Relaxed structures from a DFT study of these cases:
- a 2-atom Ti cluster on a free monolayer of MoS2, with one top S in 16 missing
- a single Ti adatom on a free monolayer of MoS2, with one top S in 16 missing
- a 3-atom Ti cluster on a free monolayer of MoS2, with one top S in 16 missing
- a 4-atom Ti cluster on a free monolayer of MoS2, with one top S in 16 missing
- a 5-atom Ti cluster on a free monolayer of MoS2, with one top S in 16 missing
- a 6-atom Ti cluster on a free monolayer of MoS2, with one top S in 16 missing

They can include metastable forms and reference structures, such as a clean host or a free molecule. Learned potentials proposed many of the starting structures, and made any amorphous part.

A slab (Mo16S31Ti3, net moment 4 μB), relaxed in r2SCAN+rVV10 with the first atom held:
50
Lattice="12.6927 0 0 -6.3464 10.9922 0 0 0 21.7" pbc="T T F"
S 1.587 0.916 2.052
S -3.121 9.032 2.042
S 6.341 9.077 2.046
S 4.753 0.853 2.133
S 7.917 0.855 2.135
S 11.09 0.903 2.061
S -0.01 3.595 2.124
S 3.185 3.602 2.143
S -1.591 6.313 2.116
S 1.56 6.308 2.105
S 4.764 6.348 2.149
S 3.099 9.039 2.061
S -0.017 9.083 2.115
S 6.337 3.599 2.154
S 9.487 3.587 2.15
S 7.912 6.346 2.152
Mo -4.722 10.028 3.503
Mo 4.727 10.029 3.522
Mo -0.009 1.745 3.648
Mo 9.514 1.74 3.69
Mo 3.162 1.757 3.68
Mo 6.335 1.761 3.703
Mo -1.597 4.496 3.688
Mo 1.578 4.5 3.687
Mo 4.766 4.509 3.709
Mo 7.911 4.502 3.714
Mo -0.01 7.243 3.67
Mo 3.135 7.241 3.653
Mo -3.162 7.253 3.663
Mo 6.341 7.338 3.696
Mo -1.605 9.992 3.664
Mo 1.56 10.002 3.667
S 11.143 0.749 5.242
S 1.543 0.764 5.215
S 4.738 0.824 5.233
S 7.923 0.826 5.24
S -0.009 3.562 5.228
S 3.16 3.583 5.247
S 9.517 3.574 5.25
S -1.589 6.335 5.229
S 1.566 6.335 5.229
S 4.741 6.42 5.24
S 7.937 6.392 5.241
S -3.269 9.091 5.187
S -0.023 9.08 5.227
S 3.232 9.086 5.151
S 6.335 3.59 5.273
Ti 6.37 9.728 5.604
Ti 6.288 7.417 6.773
Ti 4.493 9.027 7.308

A slab (Mo16S31Ti3, net moment 4 μB), relaxed in r2SCAN+rVV10 with the first atom held:
50
Lattice="12.6927 0 0 -6.3464 10.9922 0 0 0 21.7" pbc="T T F"
S 1.587 0.916 2.052
S 6.343 9.137 2.049
S 4.729 0.882 2.097
S 7.954 0.88 2.094
S 11.102 0.917 2.052
S -0.002 3.663 2.08
S 3.153 3.653 2.074
S 6.341 3.65 2.068
S 9.531 3.654 2.071
S -1.584 6.414 2.091
S 1.579 6.414 2.093
S 4.751 6.424 2.08
S 7.934 6.428 2.078
S -3.147 9.139 2.068
S 3.14 9.138 2.068
S -0.005 9.152 2.111
Mo -0.001 1.811 3.624
Mo 3.147 1.827 3.645
Mo 6.343 1.774 3.595
Mo 9.537 1.828 3.64
Mo -1.583 4.576 3.64
Mo 1.577 4.577 3.642
Mo 4.72 4.585 3.613
Mo 7.965 4.585 3.609
Mo -3.167 7.335 3.643
Mo 3.164 7.333 3.647
Mo 6.343 7.344 3.613
Mo -4.763 10.055 3.562
Mo 4.757 10.056 3.561
Mo -0.003 7.316 3.659
Mo -1.597 10.054 3.67
Mo 1.59 10.051 3.667
S 6.343 3.642 5.067
S 1.532 0.835 5.175
S 11.149 0.841 5.171
S 4.728 0.909 5.229
S 7.958 0.909 5.223
S -0.004 3.641 5.189
S 3.15 3.661 5.201
S 9.534 3.662 5.196
S -1.588 6.402 5.202
S 1.582 6.405 5.203
S 4.764 6.483 5.24
S 7.924 6.483 5.238
S -0.003 9.136 5.224
S -3.252 9.155 5.196
S 3.244 9.157 5.196
Ti 6.347 5.213 6.693
Ti 6.346 2.118 6.801
Ti 6.343 3.992 8.732

A slab (Mo16S31Ti3), relaxed in r2SCAN+rVV10 with the first atom held:
50
Lattice="12.6927 0 0 -6.3464 10.9922 0 0 0 21.7" pbc="T T F"
S 1.587 0.916 2.052
S 3.082 9.114 1.934
S 4.76 0.922 2.026
S 7.904 0.924 2.009
S 11.109 1.002 1.953
S 6.335 3.692 2.046
S 9.519 3.703 2.036
S 4.723 6.403 1.988
S 7.979 6.417 1.999
S -0.035 9.159 2.043
S 6.359 9.18 1.954
S 0.007 3.676 2.069
S 3.18 3.695 2.054
S -1.583 6.399 2.054
S 1.558 6.385 2.051
S -3.2 9.156 2.064
Mo 4.695 10.08 3.393
Mo 9.495 1.849 3.546
Mo 6.329 7.345 3.476
Mo -0.014 1.825 3.573
Mo 6.34 1.845 3.587
Mo 3.207 1.858 3.576
Mo -1.591 4.576 3.625
Mo 1.593 4.568 3.627
Mo 4.767 4.621 3.61
Mo 7.927 4.606 3.591
Mo -3.175 7.315 3.601
Mo -0.011 7.326 3.608
Mo 3.163 7.33 3.553
Mo -4.828 10.053 3.601
Mo -1.605 10.101 3.598
Mo 1.577 10.082 3.564
S 11.067 0.801 5.064
S 7.931 0.923 5.119
S 6.353 3.684 5.148
S 9.497 3.654 5.15
S 1.597 6.426 5.147
S 7.876 6.494 5.123
S -0.001 9.178 5.14
S 3.227 9.159 5.104
S 1.648 0.888 5.162
S 4.766 0.934 5.153
S -0.016 3.614 5.219
S 3.199 3.678 5.168
S -1.591 6.412 5.169
S 4.797 6.547 5.154
S -3.22 9.148 5.159
Ti 5.772 9.046 5.545
Ti -0.071 1.359 6.67
Ti -4.959 10.032 6.661

A slab (Mo16S31Ti3), relaxed in r2SCAN+rVV10 with the first atom held:
50
Lattice="12.6927 0 0 -6.3464 10.9922 0 0 0 21.7" pbc="T T F"
S 1.587 0.916 2.052
S 4.779 0.913 1.964
S 7.966 0.912 1.965
S 0.026 3.654 2.037
S 3.186 3.673 1.993
S 6.372 3.673 1.964
S 9.558 3.672 1.994
S -1.57 6.419 2.037
S 1.622 6.418 2.037
S 0.026 9.147 1.994
S 11.157 0.916 2.053
S 4.773 6.435 2.053
S 7.97 6.435 2.053
S -3.161 9.14 2.053
S 3.212 9.14 2.053
S 6.372 9.161 2.213
Mo 3.224 1.845 3.544
Mo 6.372 1.833 3.513
Mo 9.52 1.845 3.545
Mo 4.788 4.553 3.544
Mo 7.956 4.553 3.544
Mo -1.538 10.093 3.544
Mo 1.59 10.093 3.545
Mo 0.026 1.843 3.61
Mo -1.561 4.581 3.578
Mo 1.613 4.581 3.578
Mo -3.139 7.324 3.609
Mo 0.026 7.329 3.578
Mo 3.19 7.324 3.61
Mo 6.372 7.265 3.649
Mo -4.679 10.11 3.649
Mo 4.73 10.109 3.649
S 4.818 0.936 5.087
S 7.926 0.936 5.088
S 6.372 3.627 5.087
S 0.026 3.683 5.145
S 3.214 3.656 5.11
S 9.531 3.657 5.11
S -1.546 6.404 5.144
S 1.597 6.404 5.145
S 0.026 9.178 5.11
S 1.699 0.984 5.197
S 11.046 0.984 5.198
S 4.771 6.305 5.197
S 7.973 6.305 5.197
S -3.047 9.202 5.197
S 3.098 9.202 5.198
Ti 5.138 8.448 6.019
Ti 7.608 8.447 6.021
Ti 6.373 10.587 6.019

A slab (Mo16S31Ti3, net moment 6 μB), relaxed in r2SCAN+rVV10 with the first atom held:
50
Lattice="12.6927 0 0 -6.3464 10.9922 0 0 0 21.7" pbc="T T F"
S 1.587 0.916 2.052
S 4.683 6.396 1.917
S 8.042 6.395 1.918
S 4.779 0.91 2.035
S 7.944 0.91 2.035
S 0.016 3.676 2.013
S 3.177 3.661 2.004
S 6.362 3.653 1.995
S 9.547 3.66 2.003
S -1.553 6.435 2.023
S 1.585 6.435 2.023
S 6.363 9.201 2.007
S 11.137 0.915 2.051
S -3.164 9.188 2.057
S 0.015 9.188 2.062
S 3.196 9.188 2.056
Mo 6.362 7.264 3.351
Mo 4.777 4.593 3.534
Mo 7.948 4.592 3.533
Mo 3.208 1.846 3.576
Mo 6.362 1.841 3.588
Mo 9.516 1.845 3.575
Mo 0.015 1.86 3.582
Mo -1.571 4.595 3.569
Mo 1.602 4.596 3.569
Mo -3.155 7.342 3.563
Mo 0.016 7.346 3.596
Mo 3.187 7.342 3.562
Mo -4.774 10.064 3.61
Mo -1.58 10.103 3.615
Mo 1.611 10.102 3.615
Mo 4.804 10.062 3.61
S 0.015 3.699 5.129
S 3.207 3.694 5.114
S 6.362 3.697 5.1
S 9.517 3.693 5.113
S -1.579 6.42 5.127
S 1.611 6.421 5.127
S 4.822 6.47 5.068
S 7.904 6.466 5.067
S 4.774 0.944 5.157
S 7.95 0.944 5.156
S 1.602 0.965 5.158
S 11.121 0.963 5.158
S -3.227 9.155 5.194
S 0.016 9.175 5.162
S 3.257 9.155 5.193
Ti 6.37 8.439 5.645
Ti -4.939 10.196 6.697
Ti 4.979 10.191 6.695

A slab (Mo16S31Ti3, net moment 2 μB), relaxed in r2SCAN+rVV10 with the first atom held:
50
Lattice="12.6927 0 0 -6.3464 10.9922 0 0 0 21.7" pbc="T T F"
S 1.587 0.916 2.052
S 11.101 0.92 2.048
S 3.144 9.156 2.048
S 4.733 0.896 2.092
S 7.95 0.894 2.086
S 6.343 3.65 2.082
S -0.001 3.662 2.07
S 3.168 3.666 2.078
S 9.524 3.659 2.069
S -1.595 6.412 2.073
S 1.576 6.41 2.069
S 4.783 6.438 2.117
S 7.892 6.429 2.112
S 6.342 9.135 2.065
S -3.157 9.152 2.055
S -0.009 9.163 2.085
Mo -0.003 1.816 3.618
Mo 3.15 1.837 3.637
Mo 6.35 1.776 3.603
Mo 9.536 1.833 3.635
Mo -1.582 4.578 3.628
Mo 1.575 4.581 3.63
Mo 4.738 4.583 3.629
Mo 7.965 4.574 3.622
Mo -3.173 7.341 3.628
Mo -0.007 7.324 3.631
Mo 3.148 7.35 3.624
Mo -4.76 10.048 3.567
Mo 1.585 10.058 3.648
Mo 4.751 10.058 3.56
Mo 6.345 7.389 3.674
Mo -1.596 10.055 3.651
S 6.365 3.634 5.116
S 1.538 0.845 5.164
S 11.149 0.846 5.164
S 4.729 0.904 5.212
S 7.964 0.893 5.222
S -0.003 3.648 5.179
S 3.15 3.669 5.195
S 9.546 3.662 5.196
S -1.584 6.41 5.179
S 1.568 6.412 5.181
S -0.005 9.138 5.203
S -3.242 9.155 5.187
S 3.228 9.166 5.182
S 4.697 6.545 5.256
S 7.972 6.503 5.281
Ti 6.238 5.366 6.493
Ti 6.309 2.041 6.785
Ti 5.396 3.699 8.513

A slab (Mo16S31Ti3, net moment 6 μB), relaxed in PBEsol with the first atom held:
50
Lattice="12.6927 0 0 -6.3464 10.9922 0 0 0 21.7" pbc="T T F"
S 1.587 0.916 2.052
S 4.679 6.396 1.917
S 8.042 6.396 1.917
S 4.78 0.915 2.038
S 7.94 0.915 2.038
S 0.014 3.684 2.008
S 3.176 3.662 2.003
S 6.36 3.655 2
S 9.545 3.662 2.003
S -1.555 6.441 2.02
S 1.583 6.441 2.02
S 6.36 9.212 2.013
S 11.133 0.916 2.052
S -3.167 9.197 2.059
S 0.014 9.196 2.064
S 3.195 9.197 2.059
Mo 6.36 7.266 3.342
Mo 4.772 4.598 3.528
Mo 7.949 4.598 3.528
Mo 3.206 1.848 3.569
Mo 6.36 1.845 3.586
Mo 9.515 1.848 3.569
Mo 0.014 1.868 3.57
Mo -1.573 4.6 3.558
Mo 1.601 4.6 3.558
Mo -3.159 7.347 3.554
Mo 3.186 7.347 3.554
Mo 0.014 7.351 3.586
Mo -4.772 10.071 3.606
Mo -1.583 10.108 3.61
Mo 1.61 10.108 3.61
Mo 4.799 10.071 3.606
S 4.822 6.476 5.047
S 7.898 6.476 5.047
S 4.769 0.948 5.146
S 7.951 0.948 5.146
S 1.591 0.975 5.144
S 11.13 0.975 5.144
S 0.014 3.707 5.11
S 3.204 3.698 5.097
S 6.36 3.705 5.087
S 9.517 3.698 5.097
S -1.581 6.424 5.108
S 1.609 6.424 5.108
S 0.014 9.18 5.146
S -3.231 9.152 5.181
S 3.258 9.152 5.181
Ti 6.359 8.434 5.633
Ti -4.957 10.173 6.61
Ti 4.985 10.173 6.61

A slab (Mo16S31Ti3, net moment 6 μB), relaxed in rev-vdW-DF2 with the first atom held:
50
Lattice="12.6927 0 0 -6.3464 10.9922 0 0 0 21.7" pbc="T T F"
S 1.587 0.916 2.052
S 4.686 6.406 1.919
S 8.032 6.406 1.92
S 4.778 0.92 2.034
S 7.941 0.92 2.034
S 0.013 3.685 2.008
S 3.175 3.667 2.002
S 6.36 3.663 1.997
S 9.543 3.668 2.003
S -1.558 6.445 2.021
S 1.583 6.445 2.021
S 6.359 9.213 2.014
S 11.131 0.918 2.053
S -3.171 9.201 2.059
S 0.013 9.199 2.062
S 3.197 9.201 2.059
Mo 6.359 7.278 3.375
Mo 4.772 4.603 3.545
Mo 7.946 4.604 3.546
Mo 0.013 1.868 3.588
Mo 3.206 1.852 3.586
Mo 6.359 1.85 3.6
Mo 9.512 1.853 3.587
Mo -1.574 4.604 3.577
Mo 1.6 4.604 3.576
Mo -3.161 7.351 3.573
Mo 0.013 7.356 3.605
Mo 3.186 7.351 3.573
Mo -4.777 10.071 3.631
Mo -1.583 10.113 3.627
Mo 1.609 10.114 3.627
Mo 4.803 10.072 3.631
S 0.013 3.709 5.148
S 3.204 3.702 5.135
S 6.359 3.708 5.124
S 9.514 3.703 5.136
S -1.582 6.429 5.147
S 1.607 6.428 5.147
S 4.814 6.474 5.094
S 7.903 6.478 5.095
S 1.594 0.981 5.184
S 4.771 0.954 5.182
S 7.947 0.953 5.183
S 11.126 0.982 5.184
S -3.225 9.159 5.221
S 0.013 9.185 5.184
S 3.251 9.159 5.222
Ti 6.352 8.445 5.677
Ti -4.951 10.193 6.698
Ti 4.966 10.197 6.7

A slab (Mo16S31Ti3, net moment 2 μB), relaxed in PBEsol with the first atom held:
50
Lattice="12.6927 0 0 -6.3464 10.9922 0 0 0 21.7" pbc="T T F"
S 1.587 0.916 2.052
S 11.085 0.947 2.027
S 3.076 3.655 2.003
S 1.555 6.437 2.04
S 4.804 6.497 2.032
S 6.334 9.141 2.05
S -3.216 9.189 2.035
S 3.154 9.199 1.999
S 4.726 0.931 2.08
S 7.961 0.946 2.08
S -0.063 3.692 2.066
S 9.426 3.699 2.123
S -1.622 6.423 2.057
S 7.878 6.394 2.113
S -0.034 9.197 2.058
S 6.309 3.647 2.152
Mo 4.618 4.625 3.492
Mo 4.755 10.09 3.527
Mo -0.015 1.828 3.591
Mo 6.327 1.772 3.63
Mo 3.149 1.873 3.609
Mo 9.546 1.862 3.632
Mo -1.642 4.604 3.633
Mo 1.542 4.603 3.597
Mo -3.192 7.377 3.59
Mo -0.029 7.355 3.593
Mo 3.163 7.392 3.558
Mo 6.355 7.382 3.634
Mo -4.808 10.062 3.568
Mo -1.645 10.081 3.612
Mo 1.597 10.074 3.599
Mo 7.844 4.59 3.712
S 1.536 0.879 5.13
S 8.003 0.896 5.136
S 11.163 0.857 5.138
S -0.038 3.67 5.143
S 4.682 6.444 5.138
S -1.602 6.454 5.146
S 1.568 6.46 5.11
S -0.02 9.182 5.149
S 3.237 9.178 5.128
S 4.743 0.896 5.243
S 3.115 3.687 5.184
S 9.476 3.671 5.209
S 8.001 6.502 5.203
S -3.266 9.18 5.158
Ti 5.482 3.371 5.618
Ti 6.37 5.492 6.38
Ti 6.407 1.323 6.769
S 6.546 3.468 7.692

A slab (Mo16S31Ti3, net moment 2 μB), relaxed in rev-vdW-DF2 with the first atom held:
50
Lattice="12.6927 0 0 -6.3464 10.9922 0 0 0 21.7" pbc="T T F"
S 1.587 0.916 2.052
S 4.726 0.891 2.094
S 7.95 0.887 2.104
S 11.088 0.881 2.081
S -0.015 3.658 2.079
S 3.165 3.659 2.089
S 6.335 3.66 2.094
S 9.511 3.651 2.089
S -1.616 6.416 2.091
S 1.566 6.412 2.083
S 4.756 6.431 2.1
S 7.874 6.444 2.13
S 6.338 9.128 2.075
S -3.165 9.157 2.066
S -0.006 9.162 2.099
S 3.163 9.172 2.081
Mo -0.006 1.806 3.636
Mo 6.333 1.769 3.612
Mo 1.568 4.576 3.647
Mo 7.947 4.591 3.642
Mo 3.15 7.346 3.649
Mo 4.778 10.015 3.626
Mo -4.775 10.076 3.579
Mo 3.147 1.825 3.66
Mo 9.525 1.821 3.67
Mo -1.595 4.577 3.651
Mo 4.729 4.6 3.651
Mo -0.021 7.326 3.657
Mo -3.192 7.361 3.657
Mo 6.262 7.376 3.686
Mo -1.597 10.061 3.669
Mo 1.579 10.057 3.681
S 6.354 3.599 5.135
S 11.15 0.839 5.204
S 1.53 0.851 5.202
S -0.012 3.642 5.208
S 3.142 3.665 5.219
S 9.528 3.669 5.226
S -1.603 6.413 5.215
S 1.556 6.409 5.212
S -0.016 9.137 5.241
S -3.252 9.182 5.213
S 3.219 9.15 5.235
S 4.719 0.901 5.271
S 7.946 0.901 5.273
S 4.663 6.525 5.326
S 7.935 6.534 5.311
Ti 6.278 5.326 6.476
Ti 6.307 2.152 6.839
Ti 6.106 3.768 8.577

A slab (Mo16S31Ti4, net moment 2 μB), relaxed in r2SCAN+rVV10 with the first atom held:
51
Lattice="12.6927 0 0 -6.3464 10.9922 0 0 0 21.7" pbc="T T F"
S 1.587 0.916 2.052
S 11.119 1.043 1.9
S 3.088 9.114 1.9
S 4.729 0.958 2.021
S 7.901 0.955 1.975
S 0.007 3.698 2.024
S 6.313 3.699 2.021
S 9.51 3.71 1.992
S -1.597 6.438 2.033
S 1.578 6.42 2.025
S 7.93 6.462 2.05
S -3.201 9.168 2.05
S -0.027 9.176 1.992
S 6.351 9.178 1.975
S 3.171 3.684 2.065
S 4.777 6.443 2.052
Mo 4.671 10.147 3.326
Mo 9.509 1.853 3.518
Mo 1.58 10.105 3.518
Mo 3.167 1.84 3.612
Mo -0.009 1.851 3.557
Mo 6.331 1.861 3.571
Mo -1.599 4.589 3.573
Mo 1.579 4.605 3.6
Mo 4.767 4.612 3.61
Mo 7.916 4.574 3.562
Mo -3.178 7.351 3.577
Mo 0.004 7.365 3.574
Mo 3.17 7.356 3.559
Mo 6.351 7.428 3.59
Mo -4.826 10.052 3.589
Mo -1.572 10.124 3.562
S 4.766 0.942 5.146
S 7.94 0.932 5.084
S 11.104 0.875 5.056
S 9.508 3.649 5.108
S -0.015 3.669 5.129
S 6.343 3.676 5.146
S 1.592 6.452 5.13
S 0.025 9.209 5.109
S 3.225 9.213 5.056
S 1.514 0.855 5.184
S 3.166 3.69 5.161
S 7.917 6.346 5.23
S -1.576 6.426 5.153
S 4.794 6.534 5.184
S -3.106 9.237 5.229
Ti 5.721 9.543 5.611
Ti -3.282 7.411 6.671
Ti 6.597 7.502 6.705
Ti -4.767 9.802 6.705

A slab (Mo16S31Ti4, net moment 6 μB), relaxed in r2SCAN+rVV10 with the first atom held:
51
Lattice="12.6927 0 0 -6.3464 10.9922 0 0 0 21.7" pbc="T T F"
S 1.587 0.916 2.052
S -3.032 8.97 2.023
S 4.799 0.826 2.146
S 0.073 9.043 2.143
S 6.359 9.008 2.098
S 7.969 0.803 2.183
S 11.116 0.794 2.175
S 3.19 3.55 2.168
S 6.378 3.546 2.191
S 9.517 3.544 2.207
S -0.006 3.578 2.158
S -1.579 6.276 2.171
S 1.588 6.28 2.153
S 4.733 6.267 2.156
S 7.943 6.274 2.174
S 3.224 9.025 2.181
Mo -4.625 9.993 3.424
Mo 0.01 1.728 3.692
Mo 3.178 1.708 3.702
Mo 6.374 1.711 3.739
Mo 4.779 4.436 3.736
Mo -1.579 4.462 3.744
Mo 1.593 4.458 3.724
Mo -3.165 7.222 3.697
Mo 0.014 7.21 3.712
Mo 3.171 7.184 3.714
Mo 6.337 7.192 3.679
Mo 4.85 9.939 3.714
Mo -1.536 9.964 3.663
Mo 1.628 9.966 3.728
Mo 9.534 1.705 3.753
Mo 7.932 4.47 3.76
S 1.524 0.648 5.218
S -3.155 9.084 5.191
S 4.766 0.782 5.252
S 7.956 0.785 5.304
S 11.188 0.755 5.288
S 0.018 3.536 5.278
S 3.173 3.513 5.279
S 6.356 3.535 5.31
S 9.53 3.55 5.31
S -1.586 6.316 5.268
S 1.58 6.287 5.273
S 4.738 6.284 5.295
S 3.233 9.01 5.267
S 0.019 9.05 5.255
S 7.88 6.405 5.374
Ti 7.098 9.022 5.547
Ti 4.957 9.825 6.797
Ti 6.131 7.369 6.973
Ti -5.446 10.674 7.517

A slab (Mo16S31Ti4, net moment 2 μB), relaxed in r2SCAN+rVV10 with the first atom held:
51
Lattice="12.6927 0 0 -6.3464 10.9922 0 0 0 21.7" pbc="T T F"
S 1.587 0.916 2.052
S 4.688 6.388 1.904
S 8.053 6.389 1.905
S 4.788 0.899 2.021
S 7.954 0.899 2.021
S 6.37 3.649 1.978
S 0.025 3.671 2.034
S 3.18 3.663 1.994
S 9.562 3.663 1.993
S -1.546 6.429 2.025
S 1.595 6.429 2.026
S 6.371 9.185 1.98
S 11.157 0.915 2.052
S -3.168 9.189 2.053
S 0.024 9.18 2.063
S 3.217 9.19 2.052
Mo 6.37 7.248 3.333
Mo 4.788 4.588 3.523
Mo 7.954 4.588 3.522
Mo 0.025 1.846 3.58
Mo 3.228 1.849 3.562
Mo 6.371 1.836 3.57
Mo 9.514 1.849 3.562
Mo -1.577 4.593 3.575
Mo 1.626 4.593 3.576
Mo -3.154 7.339 3.558
Mo 0.024 7.34 3.599
Mo 3.204 7.339 3.557
Mo -4.806 10.06 3.593
Mo -1.575 10.098 3.61
Mo 1.624 10.098 3.61
Mo 4.854 10.059 3.592
S 4.793 0.939 5.145
S 7.949 0.939 5.145
S 3.232 3.689 5.112
S 6.371 3.689 5.087
S 9.509 3.689 5.111
S -1.581 6.426 5.128
S 1.63 6.426 5.128
S 4.837 6.461 5.058
S 7.904 6.461 5.057
S 1.691 0.961 5.227
S 11.049 0.962 5.229
S 0.024 3.697 5.156
S -3.251 9.157 5.182
S 0.024 9.172 5.16
S 3.299 9.157 5.181
Ti 6.374 8.461 5.616
Ti 0.024 1.73 6.676
Ti -4.992 10.234 6.704
Ti 5.038 10.232 6.703

A slab (Mo16S31Ti4, net moment 4 μB), relaxed in r2SCAN+rVV10 with the first atom held:
51
Lattice="12.6927 0 0 -6.3464 10.9922 0 0 0 21.7" pbc="T T F"
S 1.587 0.916 2.052
S 4.808 0.83 2.139
S 3.206 3.584 2.144
S 1.58 6.296 2.133
S -3.077 8.992 2.054
S 0.044 9.06 2.147
S 7.971 0.828 2.198
S 11.109 0.798 2.209
S -0.012 3.561 2.169
S 6.387 3.572 2.196
S 9.52 3.552 2.223
S -1.585 6.286 2.171
S 4.786 6.326 2.183
S 7.93 6.306 2.209
S 6.342 9.046 2.152
S 3.209 9.057 2.184
Mo -4.665 10.021 3.478
Mo 0.017 1.718 3.708
Mo 3.198 1.733 3.673
Mo 6.369 1.732 3.742
Mo -1.579 4.472 3.749
Mo 1.595 4.472 3.704
Mo 4.781 4.47 3.727
Mo -3.167 7.23 3.71
Mo 0.007 7.22 3.706
Mo 3.153 7.203 3.695
Mo -1.565 9.979 3.674
Mo 1.599 9.98 3.73
Mo 9.539 1.721 3.781
Mo 7.943 4.484 3.779
Mo 6.37 7.266 3.754
Mo 4.815 9.96 3.756
S 1.606 0.757 5.201
S 4.759 0.803 5.248
S -3.21 9.088 5.202
S 7.941 0.8 5.311
S 0.027 3.547 5.271
S 3.179 3.541 5.254
S 6.347 3.561 5.309
S 9.542 3.565 5.33
S -1.577 6.324 5.272
S 1.573 6.291 5.26
S 4.721 6.323 5.258
S 3.175 8.999 5.26
S -0.008 9.057 5.256
S 11.182 0.739 5.36
S 7.913 6.397 5.357
Ti 7.088 9.49 5.849
Ti 6.154 7.3 6.923
Ti 4.732 9.765 6.923
Ti 6.769 9.271 8.367

A slab (Mo16S31Ti4, net moment 2 μB), relaxed in r2SCAN+rVV10 with the first atom held:
51
Lattice="12.6927 0 0 -6.3464 10.9922 0 0 0 21.7" pbc="T T F"
S 1.587 0.916 2.052
S 3.157 3.601 2.075
S -0.089 3.654 2.083
S 4.705 6.385 2.125
S 11.079 0.791 2.207
S 4.758 0.851 2.215
S 6.407 3.542 2.202
S 7.95 6.339 2.222
S 1.575 6.405 2.191
S -3.106 9.078 2.18
S 6.368 9.111 2.21
S 7.933 0.824 2.279
S 9.484 3.61 2.265
S -1.591 6.366 2.27
S 0.032 9.102 2.289
S 3.224 9.107 2.304
Mo 0.052 1.835 3.578
Mo 1.563 4.475 3.612
Mo 4.756 4.506 3.614
Mo -4.683 10.101 3.634
Mo 3.068 1.837 3.671
Mo 6.322 7.229 3.692
Mo 6.314 1.75 3.804
Mo 9.511 1.776 3.802
Mo -1.597 4.507 3.792
Mo 7.898 4.535 3.817
Mo 0.006 7.247 3.826
Mo 3.186 7.222 3.769
Mo -3.186 7.287 3.796
Mo -1.602 10.03 3.792
Mo 4.885 9.986 3.836
Mo 1.619 10.015 3.855
S 4.59 0.911 5.298
S 11.253 0.921 5.274
S 0.128 3.521 5.266
S 6.21 3.591 5.311
S 1.645 6.21 5.339
S 4.725 6.258 5.313
S -3.218 9.16 5.346
S 7.928 0.866 5.384
S 9.5 3.612 5.362
S -1.604 6.341 5.355
S 7.867 6.46 5.396
S 3.273 9.041 5.372
S -0.006 9.102 5.369
Ti 3.166 4.139 5.718
Ti 7.102 8.892 5.719
Ti 1.368 1.349 5.923
Ti 4.887 10.18 6.84
S 2.627 2.661 7.37
S -5.597 10.51 7.501

A slab (Mo16S31Ti4, net moment 2 μB), relaxed in PBEsol with the first atom held:
51
Lattice="12.6927 0 0 -6.3464 10.9922 0 0 0 21.7" pbc="T T F"
S 1.587 0.916 2.052
S 4.683 6.389 1.918
S 8.064 6.389 1.918
S 4.794 0.895 2.027
S 7.953 0.895 2.028
S 3.182 3.673 2.004
S 6.373 3.655 1.992
S 9.565 3.672 2.004
S -1.541 6.428 2.047
S 1.594 6.428 2.047
S 6.373 9.191 1.989
S 11.159 0.916 2.054
S 0.027 3.671 2.053
S -3.164 9.189 2.063
S 0.027 9.174 2.08
S 3.217 9.189 2.064
Mo 6.374 7.247 3.333
Mo 4.789 4.593 3.53
Mo 7.958 4.593 3.529
Mo 0.027 1.839 3.585
Mo 6.373 1.837 3.569
Mo 3.231 1.853 3.553
Mo 9.515 1.854 3.555
Mo -1.574 4.589 3.586
Mo 1.628 4.589 3.586
Mo -3.153 7.341 3.567
Mo 0.027 7.339 3.613
Mo 3.207 7.341 3.567
Mo -4.798 10.067 3.589
Mo -1.574 10.096 3.613
Mo 1.628 10.096 3.615
Mo 4.852 10.066 3.59
S 4.793 0.942 5.133
S 7.953 0.943 5.134
S 3.236 3.683 5.107
S 6.374 3.689 5.082
S 9.511 3.684 5.107
S -1.581 6.423 5.131
S 1.636 6.423 5.131
S 4.846 6.469 5.054
S 7.9 6.468 5.054
S 1.7 0.97 5.199
S 11.047 0.969 5.2
S 0.027 3.671 5.164
S -3.261 9.162 5.177
S 0.026 9.177 5.157
S 3.315 9.161 5.177
Ti 6.373 8.47 5.595
Ti 0.027 1.639 6.619
Ti -5.008 10.263 6.659
Ti 5.06 10.262 6.662

A slab (Mo16S31Ti4, net moment 2 μB), relaxed in rev-vdW-DF2 with the first atom held:
51
Lattice="12.6927 0 0 -6.3464 10.9922 0 0 0 21.7" pbc="T T F"
S 1.587 0.916 2.052
S 4.693 6.392 1.906
S 8.057 6.392 1.906
S 4.792 0.9 2.018
S 7.958 0.9 2.018
S 0.029 3.668 2.041
S 3.184 3.669 1.993
S 6.375 3.655 1.978
S 9.566 3.669 1.993
S -1.541 6.429 2.032
S 1.599 6.429 2.032
S 6.375 9.188 1.982
S 11.163 0.916 2.053
S -3.165 9.191 2.053
S 0.029 9.178 2.064
S 3.222 9.191 2.053
Mo 6.375 7.251 3.351
Mo 4.792 4.593 3.535
Mo 7.958 4.593 3.535
Mo 0.029 1.843 3.602
Mo 6.375 1.839 3.578
Mo 3.231 1.855 3.568
Mo 9.518 1.855 3.569
Mo -1.573 4.589 3.591
Mo 1.63 4.589 3.591
Mo -3.153 7.342 3.572
Mo 0.029 7.341 3.614
Mo 3.211 7.342 3.572
Mo -4.801 10.063 3.608
Mo -1.572 10.099 3.619
Mo 1.629 10.099 3.62
Mo 4.858 10.063 3.608
S 3.238 3.689 5.137
S 6.375 3.691 5.11
S 9.512 3.689 5.137
S 4.841 6.464 5.088
S 7.909 6.464 5.088
S 4.798 0.942 5.163
S 7.952 0.943 5.164
S 1.703 0.969 5.242
S 11.047 0.969 5.242
S 0.029 3.686 5.194
S -1.578 6.426 5.154
S 1.635 6.426 5.154
S -3.248 9.159 5.206
S 0.028 9.176 5.182
S 3.305 9.159 5.206
Ti 6.375 8.474 5.626
Ti 0.029 1.646 6.687
Ti -5.006 10.261 6.73
Ti 5.063 10.261 6.73
